Computed properties of Li2SrAg2P2 (R-3m)

The starting structure is a guess, made by putting other elements into another crystal's structure, and relaxing or resizing it with learned potentials.

The geometry is from r2SCAN (our DFT code, 500 eV cutoff) under symmetry constraints. Values from PBEsol (our DFT code) and the machine-learned potential PET-MAD-S 1.6 follow a separate relaxation.

Computing times, on virtual CPUs of a shared AMD EPYC server
Method | k-points | One run
r2SCAN (our DFT code) | 10×10×10 | 82 s on 1 CPU
r2SCAN (VASP) | 10×10×10 | not given
PBEsol (our DFT code) | 10×10×10 | 31 s on 1 CPU
MS-B86bl (VASP) | 10×10×10 | not given
r2SCAN (our DFT code, second run) | 10×10×10 | 48 s on 1 CPU
HSE06 (our DFT code) | 10×10×10 | 44 s on 16 CPUs
PET-MAD-S 1.6 | n/a | under 1 s on 1 CPU
One run is the wall time to compute the 7-atom cell from scratch, at fixed geometry with those k-points, plus any analysis of its bands, orbitals and charges, which differs between methods.

The formation energy's elemental references include orthorhombic P. The density of states is a broadened average over interpolated bands, and can be 20% or more from the value at the Fermi level itself.

The crystal is trigonal (R-3m). Its primitive cell in fractional coordinates:
a, b, c = 4.364, 4.364, 8.252 Å; α, β, γ = 105.33°, 105.33°, 60°
Li 0.1401 0.1401 0.4204
Li 0.8599 0.8599 0.5796
P 0.2478 0.2478 0.7433
P 0.7522 0.7522 0.2567
Sr 0 0 0
Ag 0.4324 0.4324 0.2972
Ag 0.5676 0.5676 0.7028

At 0 K, PBEsol finds no imaginary vibration at the zone centre.

Property | r2SCAN | PBEsol | PET-MAD-S 1.6
Formation energy (eV/atom) | −0.721 | −0.664 | −0.726
Volume per atom (Å³) | 18.51 | 17.82 | 18.53
Bulk modulus (GPa) | n/a | 62 | 56
Density of states at E_F (states/eV per atom) | 0.05 | 0.13 | n/a
Shear modulus (GPa) | n/a | 37 | 35
Debye temperature from elasticity (K) | n/a | 341 | 334
Highest phonon at Γ (cm⁻¹) | n/a | 384 | 385

It has no band gap in r2SCAN.